Relaxed crystal structures

Zr8ON6 (Fm-3m), relaxed in r2SCAN:
{"group": "Fm-3m", "cell": {"a": 9.168}, "sites": [["Zr", "8c", 0.25, 0.25, 0.25], ["Zr", "24e", 0.2465, 0, 0], ["O", "4b", 0.5, 0.5, 0.5], ["N", "24d", 0, 0.25, 0.25]]}

Zr4N3 (I4/mmm), relaxed in r2SCAN:
{"group": "I4/mmm", "cell": {"a": 4.579, "c": 9.251}, "sites": [["Zr", "4c", 0, 0.5, 0], ["Zr", "4e", 0, 0, 0.2629], ["N", "2b", 0, 0, 0.5], ["N", "4d", 0, 0.5, 0.25]]}

Zr7N6 (R-3), relaxed in r2SCAN:
{"group": "R-3", "cell": {"a": 8.592, "c": 7.944}, "sites": [["Zr", "3b", 0, 0, 0.5], ["Zr", "18f", 0.4225, 0.1371, 0.5048], ["N", "18f", 0.4298, 0.1444, 0]]}

Zr9N8 (I4/mmm), relaxed in r2SCAN:
{"group": "I4/mmm", "cell": {"a": 9.722, "c": 4.597}, "sites": [["Zr", "2b", 0, 0, 0.5], ["Zr", "8h", 0.1701, 0.1701, 0], ["Zr", "8j", 0.1697, 0.5, 0], ["N", "8h", 0.3324, 0.3324, 0], ["N", "8i", 0.336, 0, 0]]}

Zr4N3 (I4/mmm), relaxed in r2SCAN:
{"group": "I4/mmm", "cell": {"a": 4.576, "c": 18.468}, "sites": [["Zr", "2a", 0, 0, 0], ["Zr", "2b", 0, 0, 0.5], ["Zr", "4e", 0, 0, 0.2552], ["Zr", "8g", 0, 0.5, 0.126], ["N", "4c", 0, 0.5, 0], ["N", "4d", 0, 0.5, 0.25], ["N", "4e", 0, 0, 0.3763]]}

Zr4N3 (P4/mmm), relaxed in r2SCAN:
{"group": "P4/mmm", "cell": {"a": 4.58, "c": 13.839}, "sites": [["Zr", "1a", 0, 0, 0], ["Zr", "1c", 0.5, 0.5, 0], ["Zr", "4i", 0, 0.5, 0.1672], ["Zr", "2g", 0, 0, 0.341], ["Zr", "2h", 0.5, 0.5, 0.3261], ["Zr", "2e", 0, 0.5, 0.5], ["N", "2f", 0, 0.5, 0], ["N", "2h", 0.5, 0.5, 0.1654], ["N", "4i", 0, 0.5, 0.3332], ["N", "1b", 0, 0, 0.5]]}

Zr4N3 (P4/mmm), relaxed in PBEsol:
{"group": "P4/mmm", "cell": {"a": 4.544, "c": 13.719}, "sites": [["Zr", "1a", 0, 0, 0], ["Zr", "1c", 0.5, 0.5, 0], ["Zr", "4i", 0, 0.5, 0.1667], ["Zr", "2g", 0, 0, 0.3412], ["Zr", "2h", 0.5, 0.5, 0.3258], ["Zr", "2e", 0, 0.5, 0.5], ["N", "2f", 0, 0.5, 0], ["N", "2h", 0.5, 0.5, 0.1656], ["N", "4i", 0, 0.5, 0.3329], ["N", "1b", 0, 0, 0.5]]}

Zr6N5 (I4/mmm), relaxed in r2SCAN:
{"group": "I4/mmm", "cell": {"a": 4.584, "c": 27.552}, "sites": [["Zr", "2a", 0, 0, 0], ["Zr", "2b", 0, 0, 0.5], ["Zr", "8g", 0, 0.5, 0.0833], ["Zr", "4e", 0, 0, 0.1679], ["Zr", "4e", 0, 0, 0.3354], ["Zr", "4d", 0, 0.5, 0.25], ["N", "4c", 0, 0.5, 0], ["N", "4e", 0, 0, 0.4169], ["N", "8g", 0, 0.5, 0.1676], ["N", "4e", 0, 0, 0.2501]]}

Zr5N4 (Cmmm), relaxed in r2SCAN:
{"group": "Cmmm", "cell": {"a": 4.58, "b": 22.873, "c": 4.607}, "sites": [["Zr", "2a", 0, 0, 0], ["Zr", "2c", 0.5, 0, 0.5], ["Zr", "4j", 0, 0.0987, 0.5], ["Zr", "4i", 0, 0.4011, 0], ["Zr", "4i", 0, 0.2024, 0], ["Zr", "4j", 0, 0.3015, 0.5], ["N", "2b", 0.5, 0, 0], ["N", "2d", 0, 0, 0.5], ["N", "4j", 0, 0.3994, 0.5], ["N", "4j", 0, 0.2009, 0.5], ["N", "4i", 0, 0.2994, 0]]}

Zr8N7 (P4/mmm), relaxed in r2SCAN:
{"group": "P4/mmm", "cell": {"a": 4.585, "c": 9.192}, "sites": [["Zr", "2f", 0, 0.5, 0], ["Zr", "2g", 0, 0, 0.2555], ["Zr", "2h", 0.5, 0.5, 0.239], ["Zr", "2e", 0, 0.5, 0.5], ["N", "1c", 0.5, 0.5, 0], ["N", "4i", 0, 0.5, 0.2535], ["N", "1b", 0, 0, 0.5], ["N", "1d", 0.5, 0.5, 0.5]]}

Zr6N5 (P4/mmm), relaxed in r2SCAN:
{"group": "P4/mmm", "cell": {"a": 4.579, "c": 13.811}, "sites": [["Zr", "1a", 0, 0, 0], ["Zr", "1c", 0.5, 0.5, 0], ["Zr", "4i", 0, 0.5, 0.1672], ["Zr", "2g", 0, 0, 0.3358], ["Zr", "2h", 0.5, 0.5, 0.3281], ["Zr", "2e", 0, 0.5, 0.5], ["N", "2f", 0, 0.5, 0], ["N", "2h", 0.5, 0.5, 0.1652], ["N", "4i", 0, 0.5, 0.336], ["N", "1b", 0, 0, 0.5], ["N", "1d", 0.5, 0.5, 0.5]]}

Zr6N5 (R-3m), relaxed in r2SCAN:
{"group": "R-3m", "cell": {"a": 3.256, "c": 47.465}, "sites": [["Zr", "6c", 0, 0, 0.3605], ["Zr", "6c", 0, 0, 0.084], ["Zr", "6c", 0, 0, 0.1949], ["N", "3a", 0, 0, 0], ["N", "6c", 0, 0, 0.2776], ["N", "6c", 0, 0, 0.4443]]}
